Relaxed structures from a DFT study of Mn on Ga's site at the As core of the 90° Shockley partial in GaAs (F-43m)

They can include metastable forms and reference structures, such as a clean host or a free molecule. Learned potentials proposed many of the starting structures, and made any amorphous part.

The defect in the dipole's cell (As288Ga287Mn, charge -3, net moment 5 μB), relaxed in r2SCAN:
576
Lattice="19.6274 -19.6999 0.0151 21.968 19.6999 -0.0305 0 0 16.0337" pbc="T T T"
As 20.421 -16.826 0.012
Ga 22.709 -15.994 0.013
As 22.617 -13.535 0.011
Ga 17.977 -12.722 0.011
Ga 24.899 -12.671 0.004
As 10.973 -10.258 0.018
As 17.961 -10.258 0.01
As 24.879 -10.228 0.006
Ga 20.281 -9.437 0.01
As 20.324 -6.979 0.013
As 27.212 -6.977 0.009
Ga 29.519 -6.178 0.023
Ga 8.595 -6.112 0.017
Ga 15.701 -6.143 0.004
Ga 22.643 -6.148 0.009
As 8.503 -3.654 0.018
As 15.832 -3.686 0.001
As 22.767 -3.694 0.013
As 29.588 -3.736 0.034
Ga 3.81 -2.862 0.015
Ga 18.194 -2.873 0.007
Ga 25.088 -2.853 -0.001
As 18.534 -0.429 0.008
As 25.41 -0.411 -0.005
Ga 1.121 0.416 0.03
Ga 20.858 0.416 -0.005
As 28.138 2.84 0.001
As 21.142 2.867 0.005
As 14.357 3 -0.005
Ga 30.55 3.609 0.014
Ga 16.642 3.746 0.004
Ga 23.478 3.7 0.004
As 30.579 6.109 0.024
As 16.712 6.179 0.005
As 23.585 6.159 0.002
Ga 32.92 6.942 -0.013
Ga 19.007 6.988 0
Ga 25.917 6.977 0.006
As 12.132 9.42 -0.017
As 19.026 9.433 -0.002
As 25.947 9.441 -0.001
Ga 14.431 10.214 0.013
Ga 21.323 10.262 -0.007
Ga 28.273 10.267 0.004
As 14.406 12.645 0.037
As 21.283 12.715 -0.014
As 28.246 12.733 -0.009
Ga 16.691 13.466 -0.015
Ga 23.583 13.544 -0.014
As 23.478 15.998 -0.023
Ga 18.847 16.797 -0.023
As 3.46 -0.411 0.085
Ga 7.907 0.403 0.061
Ga 31.897 -2.976 0.189
Ga 13.886 0.618 0.276
As 32.427 -0.599 0.699
Ga 11.642 0.612 1.308
As 34.719 -0.629 1.735
Ga 12.177 -6.05 1.945
As 12.241 -3.566 1.856
As 10.965 2.934 1.899
Ga 8.699 7.019 1.949
As 16.962 -16.824 2.001
Ga 19.263 -15.992 2.014
As 19.158 -13.536 2.012
As 26.04 -13.501 1.993
Ga 14.448 -12.762 2.011
Ga 21.463 -12.716 2.013
As 14.457 -10.271 2.009
As 21.435 -10.26 2.012
As 28.305 -10.252 1.993
Ga 30.617 -9.5 2.003
Ga 9.814 -9.389 2.025
Ga 16.791 -9.441 2.016
Ga 23.737 -9.427 2.012
As 30.614 -7.08 2.01
As 16.837 -6.97 2.023
As 23.771 -6.978 2.013
As 9.828 -6.893 2.016
Ga 19.175 -6.157 2.018
Ga 26.079 -6.16 2.008
As 5.027 -3.663 2.027
As 19.304 -3.697 2.027
As 26.169 -3.71 2.007
Ga 35.116 -3.037 1.995
Ga 21.643 -2.861 2.014
Ga 28.477 -2.907 2.015
Ga 14.685 -2.81 1.985
As 28.722 -0.452 1.96
As 21.934 -0.411 2.02
Ga 17.501 0.404 2.039
Ga 24.277 0.429 1.985
Ga 39.283 0.422 1.966
As 4.231 2.875 2.003
As 17.716 2.86 2.008
As 24.621 2.876 2.011
Ga 34.113 3.535 1.982
Ga 20.021 3.692 2.012
Ga 27.001 3.674 2.009
Ga 6.484 3.758 1.965
Ga 13.209 3.822 1.973
As 20.129 6.149 2.006
As 27.079 6.148 2.012
As 34.083 6.055 1.984
As 13.268 6.24 2.002
Ga 15.576 6.981 2.007
Ga 22.439 6.983 2.006
Ga 29.43 6.953 2.029
As 15.584 9.412 2.012
As 22.474 9.442 2.001
As 29.457 9.443 2.011
Ga 17.875 10.235 2.005
Ga 24.788 10.274 2.002
As 17.838 12.677 1.999
As 24.763 12.735 1.995
Ga 20.119 13.521 1.992
Ga 27.079 13.576 1.999
As 20.014 15.971 1.978
Ga 22.287 16.815 1.98
As 21.973 19.272 1.988
Ga 32.908 -6.31 2.094
Ga 7.346 -2.787 2.066
As 15.208 -0.4 2.066
Ga 4.651 0.427 2.073
As 31.666 2.748 2.082
As 32.872 -3.896 2.194
As 7.035 -0.332 2.208
Ga 31.008 0.336 2.399
As 11.755 -0.358 3.64
Ga 35.714 0.387 3.839
Ga 11.193 -2.747 3.917
As 38.103 -0.434 3.911
Ga 9.852 3.807 3.929
As 9.842 6.237 3.946
As 20.425 -16.825 4.019
Ga 22.716 -15.995 4.024
As 15.663 -13.552 4.012
As 22.609 -13.544 4.018
Ga 17.983 -12.726 4.015
Ga 24.9 -12.718 4.012
As 10.977 -10.265 4.022
As 17.964 -10.264 4.016
As 24.862 -10.273 4.014
Ga 27.158 -9.471 4.003
Ga 13.299 -9.393 4.005
Ga 20.283 -9.443 4.016
As 20.327 -6.986 4.018
As 27.159 -7.041 4.011
As 13.322 -6.9 3.986
Ga 29.471 -6.324 4.01
Ga 22.642 -6.152 4.015
Ga 15.679 -6.113 4.026
Ga 8.674 -5.997 4.028
As 29.454 -3.915 4.002
As 36.247 -3.779 4.018
As 22.761 -3.699 4.016
As 15.777 -3.646 4.038
As 8.702 -3.488 4.034
Ga 3.785 -2.872 4.02
Ga 18.161 -2.855 4.03
Ga 25.079 -2.871 4.01
As 3.445 -0.417 4.024
As 25.337 -0.418 4.008
Ga 1.122 0.42 4.004
Ga 27.652 0.391 3.95
As 28.141 2.828 4.034
As 35.401 2.838 3.971
As 14.281 2.87 3.963
As 21.147 2.868 4.018
As 7.568 3.002 3.995
Ga 16.581 3.673 4.006
Ga 23.481 3.704 4.013
Ga 37.73 3.682 3.97
As 16.684 6.125 4.008
As 23.592 6.167 4.01
Ga 32.933 6.934 3.997
Ga 12.135 7.019 4.006
Ga 18.984 6.955 4.01
Ga 25.925 6.994 4.009
As 12.13 9.442 4.011
As 19.015 9.406 4.006
As 25.968 9.465 4.004
Ga 14.446 10.182 4.028
Ga 21.311 10.248 4.005
Ga 28.299 10.312 4.005
As 21.276 12.702 3.997
As 28.306 12.796 3.998
Ga 16.696 13.477 4.009
Ga 23.574 13.534 3.996
As 23.461 15.988 3.988
Ga 18.857 16.814 3.973
As 18.505 -0.411 4.094
Ga 14.055 0.396 4.056
Ga 20.847 0.417 4.051
Ga 30.573 3.601 4.089
As 30.587 6.098 4.053
As 14.435 12.601 4.055
Ga 31.68 -3.058 4.183
Ga 8.072 0.614 4.294
As 31.135 -0.658 4.69
Ga 10.309 0.604 5.333
As 28.871 -0.617 5.812
As 34.817 -0.477 5.889
Ga 39.233 0.409 5.944
As 10.936 2.928 5.911
As 16.941 -16.832 6.016
Ga 19.25 -16.005 6.023
As 19.148 -13.545 6.025
As 26.037 -13.5 6.031
Ga 14.496 -12.713 6.018
Ga 21.455 -12.725 6.025
As 21.426 -10.268 6.024
As 28.306 -10.256 6.007
As 14.48 -10.24 6.007
Ga 30.611 -9.478 6.032
Ga 9.817 -9.394 6.027
Ga 16.809 -9.429 6.019
Ga 23.728 -9.44 6.017
As 30.605 -7.054 6.038
As 16.854 -6.967 6.016
As 23.757 -6.992 6.022
As 9.828 -6.899 6.029
Ga 19.189 -6.155 6.022
Ga 26.065 -6.194 6.02
Ga 12.175 -6.052 6.011
As 26.131 -3.751 6.023
As 5.001 -3.692 6.016
As 19.32 -3.7 6.021
As 12.23 -3.564 6.011
Ga 28.437 -3.021 5.998
Ga 21.659 -2.866 6.026
Ga 35.078 -2.939 5.993
Ga 7.307 -2.806 6.017
As 21.979 -0.419 6.037
Ga 24.3 0.434 6.029
As 4.223 2.88 6.018
As 17.693 2.859 6.022
As 24.618 2.882 6.022
Ga 13.228 3.716 5.977
Ga 20.012 3.681 6.019
Ga 26.982 3.693 6.012
Ga 34.227 3.668 6.02
Ga 6.488 3.76 6.024
As 20.123 6.141 6.017
As 34.146 6.142 6.002
As 13.254 6.164 5.997
As 27.075 6.161 6.016
Ga 15.56 6.941 6.013
Ga 8.703 7.008 5.968
Ga 22.435 6.974 6.014
Ga 29.421 6.978 6.03
As 15.586 9.374 6.022
As 22.47 9.433 6.01
As 29.453 9.459 6.013
Ga 17.873 10.219 6.01
Ga 24.784 10.26 6.008
As 17.845 12.663 6.005
As 24.752 12.72 6
Ga 20.119 13.529 5.998
Ga 27.065 13.555 5.995
As 20.012 15.985 5.985
Ga 22.289 16.827 5.99
As 21.972 19.285 5.975
Ga 32.909 -6.303 6.059
As 32.873 -3.88 6.109
Ga 14.643 -2.782 6.066
As 6.751 -0.396 6.098
Ga 4.469 0.417 6.061
Ga 17.324 0.415 6.094
As 31.9 2.814 6.097
As 14.928 -0.332 6.21
Ga 32.56 0.414 6.311
As 10.199 -0.383 7.642
Ga 10.815 -2.771 7.917
Ga 35.868 0.339 7.94
Ga 9.866 3.777 7.932
As 20.415 -16.826 8.033
Ga 22.705 -15.996 8.032
As 15.665 -13.545 8.029
As 22.613 -13.538 8.03
Ga 17.983 -12.72 8.032
Ga 24.895 -12.676 8.023
As 10.98 -10.254 8.035
As 17.964 -10.255 8.03
As 24.874 -10.234 8.023
Ga 13.311 -9.419 8.017
Ga 20.284 -9.436 8.03
Ga 27.178 -9.429 8.011
As 20.327 -6.977 8.032
As 27.202 -6.987 8.025
As 13.356 -6.943 7.994
Ga 29.51 -6.198 8.041
Ga 8.596 -6.112 8.034
Ga 15.705 -6.14 8.025
Ga 22.647 -6.149 8.031
As 29.56 -3.753 8.033
As 36.228 -3.783 7.989
As 8.504 -3.654 8.036
As 15.837 -3.683 8.022
As 22.774 -3.691 8.034
Ga 3.808 -2.86 8.033
Ga 18.201 -2.87 8.033
Ga 25.101 -2.86 8.033
As 18.547 -0.426 8.037
As 25.499 -0.418 7.968
As 38.204 -0.44 7.981
Ga 1.102 0.414 8.045
Ga 20.879 0.414 8.037
Ga 27.896 0.413 7.964
As 35.42 2.802 8.014
As 7.623 2.884 8.004
As 21.145 2.866 8.027
As 28.187 2.86 7.991
As 14.355 3.001 8.015
Ga 16.64 3.747 8.026
Ga 23.48 3.698 8.028
Ga 37.724 3.687 8.008
As 30.595 6.117 8.02
As 9.835 6.21 7.968
As 16.71 6.18 8.027
As 23.584 6.158 8.022
Ga 32.939 6.949 8.014
Ga 12.133 6.99 7.999
Ga 19.004 6.988 8.02
Ga 25.917 6.973 8.025
As 12.129 9.418 8.012
As 19.025 9.432 8.019
As 25.948 9.438 8.016
Ga 14.441 10.177 8.02
Ga 21.321 10.265 8.012
Ga 28.271 10.271 8.018
As 14.425 12.598 8.034
As 21.282 12.718 8.006
As 28.245 12.735 8.007
Ga 16.689 13.476 7.997
Ga 23.582 13.547 8.004
As 23.476 16.001 7.996
Ga 18.848 16.801 7.99
As 3.448 -0.41 8.099
Ga 7.908 0.403 8.079
Ga 30.599 3.627 8.064
Ga 31.877 -3.029 8.155
Ga 13.884 0.619 8.296
As 32.391 -0.639 8.487
Ga 11.641 0.613 9.327
As 34.653 -0.604 9.842
As 12.242 -3.565 9.873
As 10.964 2.934 9.918
As 16.954 -16.829 10.038
Ga 19.255 -15.994 10.039
As 19.157 -13.538 10.035
As 26.039 -13.5 10.012
Ga 14.452 -12.759 10.036
Ga 21.462 -12.715 10.033
As 14.462 -10.268 10.029
As 21.438 -10.258 10.031
As 28.301 -10.249 10.013
Ga 30.606 -9.484 10.029
Ga 9.818 -9.389 10.044
Ga 16.795 -9.437 10.037
Ga 23.741 -9.422 10.032
As 30.602 -7.062 10.041
As 16.844 -6.966 10.043
As 23.781 -6.972 10.033
As 9.829 -6.893 10.033
Ga 19.184 -6.152 10.04
Ga 26.089 -6.15 10.031
Ga 12.179 -6.049 9.963
As 5.025 -3.663 10.044
As 19.322 -3.692 10.048
As 26.198 -3.698 10.036
Ga 35.093 -3.013 10.007
Ga 21.668 -2.856 10.044
Ga 14.686 -2.809 10.003
As 28.797 -0.452 10.031
As 22.013 -0.41 10.038
Ga 24.398 0.415 10.024
Ga 39.257 0.413 10.009
As 4.229 2.876 10.021
As 17.716 2.864 10.029
As 24.646 2.87 10.021
Ga 34.12 3.532 10.024
Ga 20.022 3.695 10.032
Ga 27.024 3.656 10.035
Ga 6.482 3.759 9.983
Ga 13.207 3.823 9.992
As 27.091 6.137 10.02
As 34.092 6.055 10.011
As 13.267 6.241 10.023
As 20.129 6.15 10.024
Ga 8.697 7.022 9.969
Ga 15.574 6.985 10.03
Ga 22.44 6.984 10.025
Ga 29.436 6.959 10.036
As 15.581 9.416 10.039
As 22.474 9.443 10.018
As 29.458 9.447 10.017
Ga 17.869 10.243 10.02
Ga 24.789 10.273 10.018
As 17.83 12.685 10.014
As 24.761 12.735 10.012
Ga 20.112 13.526 10.009
Ga 27.078 13.575 10.016
As 20.004 15.975 9.997
Ga 22.278 16.817 9.996
As 21.956 19.273 10.004
Ga 32.915 -6.353 10.065
As 32.89 -3.966 10.13
Ga 28.516 -2.902 10.052
Ga 7.345 -2.786 10.083
As 15.209 -0.399 10.084
Ga 4.646 0.427 10.087
Ga 17.501 0.407 10.059
As 31.676 2.779 10.096
As 7.032 -0.332 10.224
Ga 31.085 0.354 10.232
As 11.753 -0.358 11.656
Ga 11.191 -2.748 11.934
Ga 9.852 3.81 11.946
As 20.427 -16.823 12.039
Ga 22.717 -15.99 12.042
As 15.655 -13.564 12.036
As 22.615 -13.536 12.036
Ga 17.974 -12.73 12.036
Ga 24.906 -12.704 12.031
As 10.979 -10.262 12.041
As 17.966 -10.266 12.035
As 24.876 -10.254 12.032
Ga 13.299 -9.391 12.023
Ga 20.286 -9.44 12.035
Ga 27.173 -9.434 12.023
As 20.338 -6.981 12.037
As 27.193 -6.996 12.034
As 13.324 -6.898 12.003
Ga 29.495 -6.207 12.043
Ga 15.68 -6.111 12.043
Ga 22.657 -6.141 12.038
Ga 8.673 -5.998 12.044
As 36.231 -3.769 12.033
As 22.799 -3.688 12.041
As 8.7 -3.489 12.049
Ga 3.781 -2.873 12.036
Ga 18.166 -2.852 12.044
As 32.242 -0.616 12.036
As 3.442 -0.418 12.037
As 38.103 -0.436 11.971
Ga 35.669 0.319 11.981
Ga 1.119 0.419 12.017
As 35.367 2.797 12.023
As 14.282 2.87 11.979
As 21.157 2.868 12.029
As 7.568 3.004 12.011
Ga 16.58 3.68 12.025
Ga 23.495 3.698 12.028
Ga 37.688 3.664 12.004
As 16.682 6.133 12.03
As 9.843 6.24 11.963
As 23.599 6.163 12.022
Ga 32.932 6.937 12.022
Ga 12.134 7.028 12.024
Ga 18.982 6.96 12.026
Ga 25.934 6.986 12.021
As 19.011 9.411 12.02
As 12.128 9.451 12.029
As 25.971 9.46 12.016
Ga 21.309 10.251 12.021
Ga 28.302 10.306 12.021
As 21.271 12.705 12.013
As 28.306 12.792 12.013
Ga 16.682 13.495 12.021
Ga 23.57 13.535 12.012
As 23.455 15.988 12.003
Ga 18.844 16.821 11.996
As 29.544 -3.782 12.061
As 15.78 -3.644 12.054
Ga 31.818 -2.958 12.087
Ga 25.129 -2.85 12.055
As 18.522 -0.41 12.102
As 25.479 -0.409 12.057
Ga 14.052 0.397 12.07
Ga 20.874 0.415 12.052
Ga 27.863 0.38 12.146
As 28.163 2.844 12.06
Ga 30.568 3.637 12.126
As 30.585 6.124 12.052
Ga 14.44 10.208 12.051
As 14.417 12.628 12.077
Ga 8.07 0.615 12.31
Ga 10.307 0.606 13.348
As 10.937 2.929 13.927
As 16.938 -16.838 14.035
Ga 19.244 -16.003 14.04
As 19.152 -13.542 14.042
As 26.041 -13.495 14.047
Ga 14.465 -12.734 14.034
Ga 21.459 -12.717 14.041
As 14.47 -10.253 14.023
As 21.437 -10.258 14.041
As 28.31 -10.245 14.023
Ga 30.61 -9.454 14.044
Ga 9.816 -9.394 14.044
Ga 16.801 -9.436 14.035
Ga 23.741 -9.419 14.034
As 16.851 -6.972 14.031
As 23.785 -6.967 14.042
As 9.827 -6.898 14.045
Ga 19.187 -6.156 14.036
Ga 12.174 -6.052 14.027
Ga 26.097 -6.14 14.041
As 5 -3.694 14.031
As 19.321 -3.701 14.033
As 12.229 -3.563 14.026
Ga 21.662 -2.865 14.036
Ga 35.101 -2.899 14.027
Ga 7.305 -2.807 14.032
As 34.62 -0.511 13.995
As 21.988 -0.419 14.042
Ga 24.316 0.425 14.028
Ga 39.266 0.401 13.966
As 4.227 2.882 14.034
As 17.695 2.86 14.034
As 24.623 2.878 14.037
Ga 34.115 3.601 14.037
Ga 13.229 3.718 13.992
Ga 20.016 3.682 14.029
Ga 26.989 3.697 14.041
Ga 6.49 3.764 14.04
As 20.125 6.142 14.028
As 34.118 6.101 14.023
As 13.255 6.166 14.01
As 27.077 6.164 14.034
Ga 8.705 7.017 13.984
Ga 15.556 6.959 14.034
Ga 22.439 6.973 14.026
Ga 29.425 6.973 14.05
As 15.576 9.396 14.048
As 22.471 9.432 14.022
As 29.454 9.456 14.032
Ga 17.869 10.225 14.024
Ga 24.786 10.258 14.021
As 17.837 12.666 14.015
As 24.752 12.718 14.013
Ga 20.113 13.528 14.016
Ga 27.066 13.552 14.011
As 20.007 15.98 14.003
Ga 22.284 16.824 14.008
As 21.995 19.284 14
As 30.609 -7.029 14.052
Ga 32.898 -6.233 14.088
As 32.872 -3.818 14.128
As 26.226 -3.693 14.056
Ga 14.641 -2.782 14.079
Ga 28.532 -2.819 14.06
As 29.132 -0.453 14.077
As 6.75 -0.396 14.113
Ga 4.469 0.418 14.074
Ga 17.324 0.415 14.097
As 31.775 2.765 14.094
As 14.928 -0.332 14.221
Mn 31.89 0.22 14.316
As 10.198 -0.383 15.657
Ga 35.899 0.337 15.848
Ga 10.815 -2.771 15.933
Ga 27.778 0.38 15.909
Ga 9.868 3.778 15.947
As 15.658 -13.548 16.04
Ga 13.304 -9.423 16.03
Ga 27.183 -9.42 16.027
As 13.352 -6.946 16.009
As 36.235 -3.807 16.009
As 38.225 -0.444 15.995
As 35.399 2.788 16.013
As 7.624 2.885 16.02
Ga 37.7 3.684 16.012
As 9.837 6.212 15.982
Ga 12.136 6.991 16.01
